Relaxed crystal structures

KPt4Ga4 (I422), relaxed in r2SCAN:
{"group": "I422", "cell": {"a": 8.73, "c": 4.688}, "sites": [["K", "2a", 0, 0, 0], ["Pt", "8j", 0.178, 0.678, 0.25], ["Ga", "8j", 0.3864, 0.8864, 0.25]]}

MgPt4Ga4 (R-3m), relaxed in r2SCAN:
{"group": "R-3m", "cell": {"a": 4.312, "c": 26.837}, "sites": [["Mg", "3a", 0, 0, 0], ["Pt", "6c", 0, 0, 0.1034], ["Ga", "6c", 0, 0, 0.1959], ["Pt", "6c", 0, 0, 0.2927], ["Ga", "6c", 0, 0, 0.3976]]}

Mg4Pt4Ga (I4/mmm), relaxed in PBE:
{"group": "I4/mmm", "cell": {"a": 3.271, "c": 27.36}, "sites": [["Ga", "2a", 0, 0, 0], ["Pt", "4e", 0, 0, 0.4485], ["Mg", "4e", 0, 0, 0.1081], ["Pt", "4e", 0, 0, 0.3355], ["Mg", "4e", 0, 0, 0.2153]]}

MgPt4In4 (R-3m), relaxed in r2SCAN:
{"group": "R-3m", "cell": {"a": 4.55, "c": 28.096}, "sites": [["Mg", "3a", 0, 0, 0], ["Pt", "6c", 0, 0, 0.1014], ["In", "6c", 0, 0, 0.1984], ["Pt", "6c", 0, 0, 0.3006], ["In", "6c", 0, 0, 0.3993]]}

MgPt4Al4 (P4/m), relaxed in PBE:
{"group": "P4/m", "cell": {"a": 7.363, "c": 2.813}, "sites": [["Mg", "1d", 0.5, 0.5, 0.5], ["Pt", "4j", 0.3626, 0.1722, 0], ["Al", "4k", 0.1181, 0.3273, 0.5]]}

MgPt4Al4 (I4/mmm), relaxed in PBE:
{"group": "I4/mmm", "cell": {"a": 3.288, "c": 25.4}, "sites": [["Mg", "2a", 0, 0, 0], ["Pt", "4e", 0, 0, 0.4384], ["Al", "4e", 0, 0, 0.1112], ["Pt", "4e", 0, 0, 0.3251], ["Al", "4e", 0, 0, 0.2198]]}

MgPt4In4 (R-3m), relaxed in PBE:
{"group": "R-3m", "cell": {"a": 4.595, "c": 28.42}, "sites": [["Mg", "3a", 0, 0, 0], ["Pt", "6c", 0, 0, 0.1015], ["In", "6c", 0, 0, 0.1983], ["Pt", "6c", 0, 0, 0.3008], ["In", "6c", 0, 0, 0.3993]]}

Pt4In4Al (R-3m), relaxed in r2SCAN:
{"group": "R-3m", "cell": {"a": 4.506, "c": 28.179}, "sites": [["Al", "3a", 0, 0, 0], ["Pt", "6c", 0, 0, 0.0996], ["In", "6c", 0, 0, 0.1975], ["Pt", "6c", 0, 0, 0.3058], ["In", "6c", 0, 0, 0.4025]]}

LiPt4In4 (R-3m), relaxed in r2SCAN:
{"group": "R-3m", "cell": {"a": 4.511, "c": 27.825}, "sites": [["Li", "3a", 0, 0, 0], ["Pt", "6c", 0, 0, 0.0996], ["In", "6c", 0, 0, 0.1977], ["Pt", "6c", 0, 0, 0.2994], ["In", "6c", 0, 0, 0.3969]]}

MgPt4Al4 (R-3m), relaxed in PBE:
{"group": "R-3m", "cell": {"a": 4.321, "c": 26.625}, "sites": [["Mg", "3a", 0, 0, 0], ["Pt", "6c", 0, 0, 0.1034], ["Al", "6c", 0, 0, 0.197], ["Pt", "6c", 0, 0, 0.2967], ["Al", "6c", 0, 0, 0.4016]]}

NaPt4In4 (R-3m), relaxed in r2SCAN:
{"group": "R-3m", "cell": {"a": 4.583, "c": 28.182}, "sites": [["Na", "3a", 0, 0, 0], ["Pt", "6c", 0, 0, 0.1023], ["In", "6c", 0, 0, 0.1978], ["Pt", "6c", 0, 0, 0.2953], ["In", "6c", 0, 0, 0.396]]}
